Relaxed structures from a DFT study of interstitial H in amorphous InGaZnO4

They can include metastable forms and reference structures, such as a clean host or a free molecule. Learned potentials proposed many of the starting structures, and made any amorphous part.

A periodic cell (Ga24HIn24O96Zn24, charge +1), relaxed in HSE06:
169
Lattice="12.747 0 0 0 12.747 0 0 0 12.747" pbc="T T T"
O 2.569 4.34 0.027
In 8.595 1.83 0.072
O 6.758 2.958 0.078
O 9.899 3.432 0.193
In 7.035 10.164 0.161
O 6.757 5.745 0.304
O 3.81 6.986 0.272
O 10.429 6.987 0.313
O 8.264 12.318 0.254
Zn 5.04 2.054 0.495
In 0.471 3.334 0.591
O 5.984 8.369 0.587
Ga 10.006 11.578 0.582
O 9.035 9.66 0.672
In 3.366 11.63 0.668
O 11.318 0.182 0.784
O 1.54 12.614 1.135
O 0.981 6.626 1.156
Zn 3.913 8.716 1.31
O 12.592 10.257 1.44
O 3.958 0.817 1.543
H 11.32 1.711 1.732
Zn 6.979 7.122 1.683
Zn 3.343 4.04 1.844
Zn 6.692 4.281 1.781
Zn 10.067 4.001 1.974
Ga 10.351 6.931 2.125
O 8.241 1.696 2.155
O 11.575 2.536 2.216
O 1.74 2.948 2.152
O 5.06 3.271 2.154
Zn 12.519 12.122 2.176
Ga 2.178 1.15 2.382
O 7.04 10.395 2.368
O 3.899 10.454 2.425
O 9.673 11.47 2.512
In 7.804 12.471 2.482
O 11.224 5.415 2.618
O 8.56 7.281 2.71
In 8.98 9.416 2.831
O 8.307 4.399 2.902
O 3.448 7.782 2.996
O 10.936 8.447 2.961
In 1.534 6.857 3.126
Ga 12.394 9.518 3.102
O 6.19 6.078 3.223
Zn 5.069 1.612 3.266
Ga 5.489 10.667 3.339
O 0.573 0.833 3.441
O 3.014 5.171 3.474
O 5.926 12.476 3.608
Ga 4.468 6.429 3.72
O 3.2 1.599 4.005
O 1.127 8.808 3.956
O 11.996 11.096 3.956
Ga 11.927 2.118 4.088
In 8.401 2.548 4.081
Zn 2.981 9.655 4.138
Ga 8.009 5.881 4.18
O 8.384 0.281 4.573
In 10.081 11.724 4.646
O 10.291 3.281 4.679
In 2.318 3.511 4.733
In 11.418 5.234 4.682
O 5.123 9.555 4.732
O 6.457 2.059 4.832
O 9.008 9.833 4.849
O 0.232 3.44 4.931
O 0.485 6.311 4.85
Zn 0.412 12.325 4.912
O 9.687 6.372 4.962
O 2.381 11.524 4.997
O 11.251 0.759 5.133
Ga 6.659 0.229 5.4
Ga 3.23 0.367 5.401
O 4.49 6.911 5.471
O 7.661 4.538 5.561
O 4.041 3.626 5.907
Zn 5.944 3.589 5.92
O 7.371 7.235 5.856
Ga 5.763 8.236 5.862
In 0.566 7.927 6.138
In 9.515 8.175 6.053
O 11.549 8.938 6.143
O 4.863 12.691 6.056
O 2.219 1.341 6.59
Zn 9.571 3.872 6.596
Zn 3.84 5.534 6.62
O 2.232 9.072 6.656
O 11.401 4.896 6.84
Zn 1.877 10.916 6.819
O 10.13 11.693 6.778
O 0.19 11.999 6.82
O 1.904 4.424 6.873
Ga 0.167 3.816 7
Ga 7.347 5.755 7.133
O 7.13 12.247 7.12
Zn 11.703 10.527 7.162
In 10.849 0.877 7.267
O 5.676 4.998 7.426
O 9.287 2.158 7.528
O 12.523 2.109 7.557
O 5.52 8.812 7.578
Ga 8.592 11.326 7.73
In 3.169 2.838 7.834
O 8.39 9.496 7.829
Ga 1.042 0.597 7.949
O 10.126 7.237 7.967
O 8.663 4.809 8.095
In 5.213 12.367 8.066
O 3.423 6.781 8.213
In 3.593 8.895 8.25
O 0.316 7.16 8.264
O 4.738 1.642 8.43
Ga 11.551 5.973 8.463
O 2.215 11.923 8.456
O 7.032 6.827 8.845
O 0.158 4.471 8.92
Zn 9.97 8.977 8.918
In 1.796 5.735 9.081
O 11.643 9.966 9.064
O 11.929 0.317 9.214
In 5.103 5.942 9.218
O 4.612 10.709 9.192
O 1.773 1.822 9.27
O 3.392 4.34 9.349
In 6.835 8.907 9.3
In 8.725 2.896 9.411
O 9.37 11.708 9.361
In 8.922 6.334 9.643
Zn 0.25 8.573 9.72
In 12.552 2.471 9.841
O 2.144 9.352 9.756
O 6.688 3.3 9.954
O 6.096 0.125 10.099
Ga 5.569 1.901 10.05
Ga 2.055 11.194 10.133
Ga 11.219 11.546 10.052
O 10.685 3.12 10.166
O 10.908 5.961 10.231
O 8.898 8.315 10.44
O 5.042 7.872 10.54
Zn 8.056 12.278 10.67
O 8.564 1.373 10.847
O 6.913 10.423 10.771
Ga 5.165 11.42 10.849
O 1.958 6.717 10.946
Zn 2.549 1.278 10.982
O 8.616 4.766 10.987
O 0.487 11.367 11.121
Zn 3.684 4.029 11.222
O 5.274 5.235 11.156
Zn 3.157 8.372 11.227
O 3.243 12.171 11.194
O 4.272 2.17 11.404
Ga 10.526 4.43 11.463
Ga 6.924 4.35 11.601
O 12.347 8.412 11.561
O 10.585 10.893 11.679
O 0.735 1.902 11.784
In 10.25 8.768 11.965
O 12.273 4.695 12.207
Ga 5.457 6.895 12.176
Zn 0.153 0.096 12.369
Zn 12.261 6.63 12.444
Zn 0.666 9.794 12.543
Ga 2.235 6.149 12.665
O 2.673 9.637 12.684
O 5.298 11.31 12.672

A periodic cell (Ga24HIn24O96Zn24, charge +1), relaxed in r2SCAN:
169
Lattice="12.747 0 0 0 12.747 0 0 0 12.747" pbc="T T T"
O 2.667 4.364 0.014
In 8.728 1.799 0.118
O 6.815 2.943 0.075
O 9.962 3.471 0.218
O 3.793 7.087 0.167
In 7.076 10.197 0.157
O 6.773 5.746 0.31
O 10.445 6.972 0.307
O 8.283 12.26 0.28
Zn 5.092 2.039 0.477
Ga 10.085 11.466 0.544
O 6.017 8.383 0.558
In 3.336 11.625 0.642
O 11.267 0.161 0.68
O 9.074 9.632 0.679
In 0.135 3.201 0.792
O 0.986 6.708 1.109
O 12.012 10.333 1.073
O 1.445 12.487 1.182
Zn 3.904 8.739 1.3
O 3.895 0.826 1.445
Zn 7.014 7.139 1.66
H 11.76 9.59 1.665
Zn 3.379 4.013 1.762
Zn 6.737 4.245 1.752
Zn 10.113 4.019 2.034
Ga 10.386 6.979 2.123
O 8.209 1.745 2.173
O 1.765 2.941 2.186
O 5.09 3.247 2.156
Zn 12.38 12.124 2.177
Ga 2.139 1.098 2.341
O 11.578 2.749 2.368
O 7.053 10.383 2.383
O 3.894 10.462 2.405
O 9.682 11.49 2.537
In 7.813 12.498 2.453
O 11.28 5.508 2.65
O 8.598 7.328 2.702
O 11.079 8.563 2.835
In 8.982 9.448 2.837
O 8.338 4.45 2.876
O 3.436 7.813 2.968
In 1.502 6.894 3.089
Zn 5.066 1.582 3.226
O 6.196 6.132 3.198
Ga 5.483 10.668 3.319
O 0.545 0.833 3.426
O 3.017 5.197 3.366
O 5.916 12.482 3.571
Ga 4.456 6.443 3.675
O 12.022 11.119 3.938
O 3.207 1.498 3.953
Ga 11.924 2.161 4.069
In 8.369 2.616 4.111
O 1.17 8.796 4.073
Ga 12.148 9.316 4.123
Zn 2.99 9.671 4.143
Ga 7.989 5.909 4.156
In 2.296 3.446 4.472
O 8.363 0.323 4.577
In 10.082 11.838 4.622
In 11.408 5.241 4.71
O 5.097 9.559 4.716
O 6.403 2.056 4.818
O 10.254 3.332 4.792
O 0.516 6.287 4.855
O 9.179 9.807 4.859
Zn 0.43 12.385 4.927
O 0.274 3.441 5.008
O 9.671 6.409 4.964
O 2.364 11.492 5.008
O 11.273 0.81 5.16
Ga 6.635 0.234 5.381
Ga 3.217 0.34 5.403
O 4.428 6.909 5.445
O 7.563 4.536 5.473
O 3.907 3.624 5.795
Zn 5.824 3.594 5.827
O 7.324 7.229 5.824
Ga 5.702 8.228 5.854
O 11.762 8.911 5.935
O 4.854 12.649 6.038
In 9.382 8.146 6.127
In 0.803 7.756 6.279
O 2.21 1.319 6.597
Zn 3.734 5.526 6.567
Zn 9.653 3.809 6.654
O 2.319 9.074 6.747
O 10.18 11.646 6.728
Zn 1.893 10.901 6.845
O 0.203 11.986 6.817
O 11.447 4.916 6.868
Ga 0.22 3.819 6.998
O 1.92 4.567 7.059
Ga 7.298 5.679 7.062
Zn 11.741 10.483 7.113
O 7.132 12.212 7.075
In 10.88 0.845 7.318
O 5.608 4.94 7.346
O 9.289 2.106 7.563
O 12.545 2.129 7.594
O 5.556 8.859 7.557
Ga 8.612 11.322 7.668
In 3.17 2.842 7.801
O 8.43 9.476 7.796
O 10.189 7.273 7.948
Ga 1.046 0.603 7.988
O 8.659 4.788 8.022
In 5.218 12.354 8.055
O 3.438 6.785 8.216
O 0.345 7.154 8.293
O 4.77 1.658 8.366
In 3.663 8.89 8.361
Ga 11.589 5.951 8.499
O 2.236 11.931 8.467
O 7.019 6.787 8.758
Zn 9.983 8.989 8.945
O 0.136 4.479 8.988
O 11.677 9.94 8.992
In 1.838 5.674 9.105
O 11.988 0.311 9.211
In 5.111 5.883 9.175
O 4.629 10.707 9.224
O 1.8 1.837 9.308
In 6.839 8.887 9.31
O 9.413 11.79 9.25
In 8.734 2.844 9.446
O 3.471 4.302 9.369
In 8.907 6.298 9.574
Zn 0.29 8.555 9.727
O 2.145 9.365 9.811
In 12.588 2.513 9.905
O 6.699 3.304 9.941
Ga 5.567 1.906 10.011
Ga 11.256 11.532 10.012
O 6.114 0.135 10.065
Ga 2.048 11.215 10.147
O 10.689 3.134 10.178
O 10.896 6.006 10.244
O 8.838 8.283 10.393
O 5.063 7.917 10.491
Zn 8.133 12.233 10.658
O 6.975 10.463 10.756
O 8.61 1.325 10.891
O 1.917 6.723 10.937
Ga 5.203 11.442 10.853
O 8.633 4.758 10.966
Zn 2.542 1.323 11.052
O 5.32 5.264 11.144
O 0.431 11.362 11.089
Zn 3.743 4.023 11.239
O 3.221 12.195 11.211
Zn 3.126 8.368 11.279
O 4.309 2.155 11.398
Ga 10.547 4.461 11.473
O 12.325 8.393 11.523
O 10.422 10.851 11.516
Ga 6.949 4.346 11.607
O 0.731 1.909 11.864
In 10.228 8.725 11.916
Ga 5.484 6.923 12.145
O 12.319 4.668 12.205
Zn 0.12 0.103 12.351
Zn 12.285 6.604 12.416
Zn 0.603 9.809 12.486
Ga 2.233 6.127 12.652
O 2.557 9.66 12.722
O 5.288 11.282 12.668

A periodic cell (Ga24HIn24O96Zn24, charge +1), relaxed in HSE06:
169
Lattice="12.747 0 0 0 12.747 0 0 0 12.747" pbc="T T T"
O 2.714 4.379 0.013
In 8.706 1.805 0.118
O 6.809 2.941 0.063
O 3.797 7.099 0.141
O 9.924 3.475 0.218
In 7.068 10.191 0.156
O 6.757 5.736 0.31
O 10.453 7.003 0.322
O 8.277 12.258 0.287
Zn 5.076 2.038 0.472
O 6.033 8.374 0.55
Ga 10.076 11.469 0.54
In 3.34 11.618 0.639
O 11.273 0.142 0.69
O 9.067 9.643 0.673
In 0.137 3.186 0.786
O 1.006 6.685 1.126
O 12.018 10.318 1.08
O 1.458 12.485 1.182
Zn 3.898 8.734 1.297
O 3.901 0.807 1.459
Zn 6.734 4.228 1.738
Zn 7.012 7.123 1.661
H 11.76 9.582 1.669
Zn 3.368 4.011 1.781
Zn 10.115 4.026 2.028
O 5.085 3.234 2.144
Ga 10.377 6.995 2.133
O 8.197 1.729 2.167
O 1.76 2.928 2.158
Zn 12.389 12.108 2.171
Ga 2.145 1.098 2.338
O 11.588 2.759 2.36
O 7.055 10.383 2.381
O 3.907 10.458 2.405
O 9.675 11.485 2.542
In 7.819 12.488 2.453
O 11.249 5.519 2.668
O 8.595 7.342 2.701
O 11.077 8.572 2.842
In 8.983 9.454 2.834
O 8.323 4.437 2.883
O 3.437 7.788 2.957
In 1.507 6.895 3.1
Zn 5.066 1.577 3.229
O 6.195 6.14 3.216
Ga 5.492 10.663 3.324
O 0.554 0.835 3.421
O 3.015 5.184 3.397
O 5.93 12.474 3.576
Ga 4.456 6.44 3.69
O 12.019 11.121 3.938
O 3.204 1.513 3.961
O 1.176 8.803 4.049
Ga 11.945 2.164 4.053
In 8.38 2.602 4.091
Ga 12.154 9.319 4.121
Zn 2.983 9.691 4.12
Ga 7.98 5.893 4.157
In 2.311 3.446 4.508
O 8.37 0.319 4.567
In 10.085 11.839 4.617
In 11.389 5.252 4.715
O 5.101 9.557 4.718
O 6.427 2.06 4.816
O 10.241 3.341 4.788
O 0.488 6.318 4.85
O 9.196 9.8 4.854
Zn 0.434 12.383 4.916
O 0.289 3.438 5.001
O 9.651 6.412 4.965
O 2.377 11.51 5.015
O 11.266 0.821 5.139
Ga 6.645 0.241 5.375
Ga 3.227 0.355 5.412
O 7.555 4.551 5.488
O 4.425 6.91 5.453
O 3.92 3.615 5.822
Zn 5.836 3.594 5.838
O 7.314 7.242 5.846
Ga 5.693 8.231 5.865
O 11.786 8.93 5.931
O 4.866 12.674 6.043
In 9.355 8.143 6.121
In 0.787 7.762 6.288
O 2.222 1.322 6.612
Zn 3.746 5.525 6.589
Zn 9.635 3.815 6.653
O 10.173 11.669 6.722
O 2.287 9.076 6.772
Zn 1.89 10.912 6.84
O 0.198 11.998 6.803
O 11.452 4.913 6.859
Ga 0.222 3.819 6.994
O 1.923 4.554 7.052
Ga 7.298 5.691 7.072
Zn 11.732 10.501 7.108
O 7.138 12.219 7.069
In 10.891 0.858 7.29
O 5.611 4.962 7.368
O 9.314 2.113 7.583
O 12.548 2.13 7.586
O 5.541 8.846 7.575
Ga 8.613 11.324 7.663
In 3.169 2.84 7.818
O 8.423 9.482 7.789
O 10.188 7.276 7.928
Ga 1.04 0.602 7.986
O 8.658 4.8 8.024
In 5.24 12.369 8.051
O 3.425 6.795 8.232
O 0.341 7.145 8.29
O 4.761 1.652 8.386
In 3.65 8.898 8.358
Ga 11.586 5.947 8.487
O 2.199 11.924 8.474
O 7.031 6.797 8.772
Zn 9.979 8.982 8.933
O 0.141 4.473 8.977
O 11.669 9.943 8.983
In 1.833 5.671 9.107
O 11.972 0.308 9.193
In 5.109 5.923 9.173
O 4.611 10.736 9.201
O 1.788 1.837 9.306
In 6.849 8.879 9.306
O 9.401 11.764 9.254
O 3.463 4.315 9.361
In 8.755 2.826 9.46
In 8.915 6.296 9.573
Zn 0.285 8.559 9.723
O 2.153 9.365 9.816
In 12.585 2.508 9.89
O 6.729 3.271 9.95
Ga 5.576 1.897 10.018
Ga 11.242 11.531 9.999
O 6.12 0.127 10.068
O 10.698 3.119 10.195
O 10.891 5.981 10.222
Ga 2.045 11.214 10.151
O 8.863 8.275 10.393
O 5.072 7.914 10.486
Zn 8.132 12.23 10.66
O 6.961 10.44 10.751
Ga 5.203 11.429 10.837
O 8.626 1.317 10.904
O 1.91 6.704 10.941
Zn 2.541 1.321 11.043
O 8.637 4.765 10.963
O 5.349 5.271 11.116
O 0.432 11.364 11.087
Zn 3.772 4.035 11.226
O 3.215 12.193 11.213
Zn 3.119 8.36 11.28
O 4.309 2.158 11.39
Ga 10.544 4.451 11.476
O 12.318 8.391 11.52
O 10.432 10.854 11.518
Ga 6.959 4.342 11.597
O 0.716 1.911 11.855
In 10.23 8.736 11.921
Ga 5.492 6.925 12.137
O 12.295 4.666 12.24
Zn 0.12 0.1 12.353
Zn 12.284 6.609 12.445
Zn 0.596 9.812 12.48
O 5.279 11.26 12.65
Ga 2.245 6.124 12.654
O 2.557 9.663 12.726

A periodic cell (Ga24HIn24O96Zn24, charge +1), relaxed in r2SCAN:
169
Lattice="12.747 0 0 0 12.747 0 0 0 12.747" pbc="T T T"
O 2.574 4.338 0.033
In 8.55 1.846 0.062
O 6.733 2.982 0.072
O 9.897 3.418 0.193
In 7.028 10.157 0.157
O 8.266 12.318 0.249
O 6.759 5.76 0.301
O 3.786 7.005 0.253
O 10.415 6.951 0.285
Zn 5.04 2.068 0.498
O 5.965 8.377 0.592
Ga 9.952 11.499 0.591
O 9.041 9.648 0.668
In 3.378 11.626 0.665
O 11.353 0.18 0.76
In 0.285 3.279 0.765
O 0.962 6.675 1.125
O 1.543 12.614 1.127
H 11.218 1.045 1.239
Zn 3.892 8.718 1.311
O 12.558 10.27 1.428
O 3.963 0.825 1.52
Zn 6.973 7.135 1.677
Zn 3.375 4.061 1.791
Zn 6.704 4.293 1.788
Zn 10.121 3.913 2.009
Ga 10.351 6.9 2.102
O 8.198 1.712 2.156
O 11.583 2.521 2.211
O 1.78 2.974 2.229
O 5.074 3.276 2.177
Zn 12.632 12.082 2.22
Ga 2.217 1.154 2.381
O 7.044 10.39 2.368
O 3.886 10.46 2.424
O 9.693 11.479 2.496
In 7.794 12.477 2.491
O 11.255 5.405 2.599
O 8.56 7.27 2.697
In 8.974 9.399 2.846
O 8.335 4.407 2.881
O 10.93 8.431 2.942
O 3.451 7.812 3.003
In 1.529 6.857 3.102
Ga 12.383 9.504 3.102
O 6.194 6.075 3.204
Zn 5.099 1.613 3.27
Ga 5.479 10.665 3.334
O 0.62 0.807 3.437
O 3.026 5.197 3.418
O 5.918 12.474 3.611
Ga 4.473 6.441 3.703
O 3.241 1.551 4
Ga 11.929 2.126 4.016
O 1.119 8.805 3.953
O 12.015 11.09 3.966
In 8.387 2.575 4.101
Ga 8.017 5.882 4.165
Zn 2.984 9.636 4.176
O 8.386 0.279 4.579
In 2.309 3.482 4.593
In 10.096 11.734 4.65
O 10.289 3.29 4.705
In 11.426 5.231 4.675
O 5.115 9.553 4.728
O 6.44 2.045 4.85
O 0.511 6.287 4.848
O 8.998 9.852 4.857
Zn 0.41 12.347 4.943
O 0.246 3.425 4.951
O 9.691 6.376 4.961
O 2.367 11.499 5.007
O 11.284 0.768 5.114
Ga 6.661 0.214 5.416
Ga 3.228 0.339 5.407
O 7.639 4.523 5.522
O 4.484 6.914 5.463
O 3.985 3.637 5.837
O 7.37 7.227 5.837
Zn 5.897 3.587 5.89
Ga 5.763 8.234 5.855
In 0.57 7.918 6.133
In 9.5 8.178 6.072
O 11.545 8.943 6.13
O 4.864 12.646 6.054
O 2.213 1.324 6.594
Zn 9.604 3.859 6.596
Zn 3.784 5.534 6.577
O 2.257 9.068 6.624
O 11.412 4.903 6.844
Zn 1.866 10.902 6.835
O 10.147 11.692 6.788
O 0.184 12.002 6.847
Ga 0.184 3.818 6.985
O 1.909 4.494 6.959
Ga 7.333 5.726 7.1
O 7.139 12.243 7.139
Zn 11.715 10.512 7.171
In 10.872 0.885 7.262
O 5.654 4.963 7.378
O 9.278 2.142 7.511
O 12.54 2.12 7.578
O 5.537 8.851 7.559
Ga 8.605 11.321 7.738
In 3.165 2.847 7.805
O 8.408 9.481 7.818
Ga 1.047 0.602 7.98
O 10.137 7.236 7.983
O 8.664 4.796 8.066
In 5.194 12.353 8.071
O 3.442 6.781 8.195
In 3.604 8.89 8.248
O 0.321 7.167 8.258
O 4.749 1.654 8.392
Ga 11.563 5.965 8.482
O 2.244 11.926 8.455
O 7.018 6.807 8.808
O 0.134 4.479 8.947
Zn 9.982 8.983 8.926
In 1.807 5.716 9.048
O 11.659 9.96 9.081
O 11.949 0.326 9.243
In 5.103 5.893 9.197
O 4.607 10.691 9.223
O 1.782 1.831 9.296
In 6.823 8.901 9.305
In 8.711 2.9 9.395
O 3.421 4.323 9.356
O 9.387 11.675 9.384
In 8.915 6.332 9.625
Zn 0.265 8.55 9.72
O 2.14 9.345 9.753
In 12.561 2.507 9.885
O 6.666 3.333 9.935
Ga 5.555 1.921 10.028
O 6.086 0.139 10.087
Ga 2.08 11.187 10.133
Ga 11.243 11.548 10.067
O 10.665 3.134 10.162
O 10.909 5.988 10.26
O 8.868 8.324 10.433
O 5.053 7.891 10.53
Zn 8.045 12.274 10.653
O 8.54 1.366 10.832
O 6.927 10.45 10.77
O 1.949 6.718 10.922
Ga 5.168 11.438 10.86
Zn 2.551 1.31 11.009
O 8.608 4.768 10.982
O 0.497 11.348 11.12
Zn 3.66 4.029 11.232
O 5.254 5.245 11.165
Zn 3.157 8.362 11.223
O 3.241 12.189 11.204
O 4.278 2.173 11.405
Ga 10.517 4.439 11.476
Ga 6.909 4.374 11.595
O 12.354 8.399 11.558
O 10.636 10.901 11.72
O 0.729 1.926 11.843
In 10.257 8.742 11.947
O 12.282 4.663 12.213
Ga 5.445 6.903 12.169
Zn 0.277 0.094 12.323
Zn 12.259 6.596 12.406
Zn 0.668 9.764 12.549
Ga 2.211 6.135 12.647
O 2.665 9.643 12.674
O 5.319 11.344 12.684

A periodic cell (Ga24HIn24O96Zn24, charge +1), relaxed in HSE06:
169
Lattice="12.747 0 0 0 12.747 0 0 0 12.747" pbc="T T T"
O 2.652 4.359 0.026
In 8.547 1.856 0.064
O 6.736 2.982 0.07
O 9.895 3.418 0.189
O 3.78 7.052 0.19
In 7.017 10.152 0.152
O 8.257 12.322 0.249
O 6.736 5.751 0.303
O 10.426 6.979 0.304
Zn 5.021 2.076 0.498
O 5.979 8.37 0.585
Ga 9.936 11.504 0.581
In 0.233 3.243 0.747
O 9.03 9.657 0.657
In 3.382 11.63 0.665
O 11.349 0.168 0.767
O 0.99 6.651 1.145
O 1.553 12.613 1.122
H 11.21 1.026 1.249
Zn 3.892 8.719 1.307
O 12.584 10.26 1.445
O 3.96 0.815 1.541
Zn 6.967 7.117 1.681
Zn 3.334 4.041 1.827
Zn 6.687 4.285 1.785
Zn 10.112 3.915 2.007
O 8.203 1.694 2.147
Ga 10.341 6.909 2.116
O 11.558 2.502 2.204
O 1.74 2.953 2.154
O 5.058 3.268 2.166
Zn 12.639 12.072 2.214
Ga 2.206 1.167 2.376
O 7.045 10.393 2.364
O 3.9 10.455 2.425
O 9.684 11.474 2.489
In 7.796 12.469 2.487
O 11.228 5.408 2.611
O 8.554 7.281 2.698
In 8.975 9.405 2.834
O 8.316 4.394 2.889
O 10.925 8.443 2.936
O 3.453 7.772 2.982
In 1.534 6.847 3.119
Ga 12.385 9.501 3.11
O 6.191 6.071 3.22
Zn 5.082 1.621 3.28
Ga 5.489 10.663 3.34
O 0.617 0.8 3.427
O 3.014 5.171 3.471
O 5.926 12.471 3.612
Ga 4.469 6.423 3.719
O 1.13 8.801 3.946
O 3.215 1.596 4.012
Ga 11.934 2.118 4
O 12.007 11.084 3.967
In 8.4 2.552 4.075
Zn 2.98 9.655 4.146
Ga 8.016 5.871 4.168
O 8.389 0.268 4.564
In 10.095 11.729 4.641
O 10.27 3.284 4.699
In 2.314 3.508 4.711
In 11.418 5.218 4.674
O 5.121 9.549 4.728
O 6.467 2.053 4.842
O 0.482 6.308 4.844
O 9.021 9.842 4.842
O 0.232 3.42 4.929
O 9.69 6.376 4.948
Zn 0.405 12.344 4.934
O 2.381 11.518 5.006
O 11.274 0.768 5.099
Ga 6.666 0.224 5.404
Ga 3.229 0.362 5.406
O 4.489 6.911 5.468
O 7.65 4.544 5.55
O 4.033 3.624 5.897
Zn 5.937 3.591 5.915
O 7.376 7.245 5.854
Ga 5.762 8.234 5.862
In 0.565 7.917 6.142
In 9.515 8.172 6.05
O 11.55 8.938 6.141
O 4.868 12.684 6.055
O 2.22 1.325 6.607
Zn 9.576 3.863 6.593
Zn 3.829 5.529 6.61
O 2.227 9.071 6.658
O 11.407 4.895 6.835
Zn 1.872 10.917 6.825
O 10.138 11.704 6.778
O 0.181 12.002 6.833
O 1.903 4.427 6.876
Ga 0.168 3.807 6.985
Ga 7.352 5.753 7.119
O 7.139 12.249 7.125
In 10.869 0.889 7.238
Zn 11.703 10.523 7.169
O 5.677 5.002 7.411
O 9.293 2.146 7.528
O 12.531 2.109 7.569
O 5.518 8.823 7.574
Ga 8.604 11.332 7.735
In 3.165 2.836 7.829
O 8.397 9.501 7.824
Ga 1.036 0.594 7.978
O 10.131 7.233 7.963
O 8.666 4.803 8.086
In 5.214 12.37 8.063
O 3.421 6.782 8.204
O 0.318 7.158 8.259
In 3.592 8.892 8.252
O 4.742 1.646 8.422
Ga 11.558 5.964 8.462
O 2.209 11.918 8.463
O 7.044 6.83 8.826
O 0.156 4.47 8.917
Zn 9.975 8.974 8.911
In 1.799 5.724 9.074
O 11.648 9.962 9.075
O 11.942 0.319 9.228
In 5.11 5.953 9.195
O 4.601 10.721 9.194
O 1.771 1.829 9.29
O 3.405 4.338 9.337
In 6.835 8.907 9.293
In 8.733 2.894 9.406
O 9.379 11.687 9.378
In 8.929 6.333 9.633
Zn 0.26 8.556 9.726
O 2.152 9.343 9.764
In 12.557 2.492 9.865
Ga 5.572 1.909 10.041
O 6.699 3.302 9.951
O 6.101 0.131 10.092
Ga 2.077 11.186 10.138
Ga 11.229 11.547 10.055
O 10.681 3.131 10.166
O 10.914 5.966 10.233
O 8.902 8.318 10.436
O 5.059 7.891 10.514
Zn 8.049 12.283 10.66
O 8.567 1.371 10.847
O 6.914 10.428 10.766
Ga 5.167 11.431 10.844
O 1.92 6.708 10.934
Zn 2.552 1.311 10.999
O 8.618 4.781 10.992
O 5.291 5.258 11.128
O 0.498 11.348 11.119
Zn 3.702 4.043 11.21
Zn 3.149 8.354 11.239
O 3.241 12.189 11.199
O 4.283 2.175 11.399
Ga 10.526 4.437 11.472
Ga 6.923 4.37 11.591
O 12.348 8.405 11.566
O 10.631 10.908 11.716
O 0.705 1.921 11.823
In 10.261 8.751 11.954
O 12.271 4.668 12.236
Ga 5.455 6.909 12.156
Zn 0.275 0.09 12.326
Zn 12.266 6.607 12.449
Zn 0.669 9.774 12.549
Ga 2.225 6.124 12.651
O 2.667 9.664 12.682
O 5.308 11.325 12.666
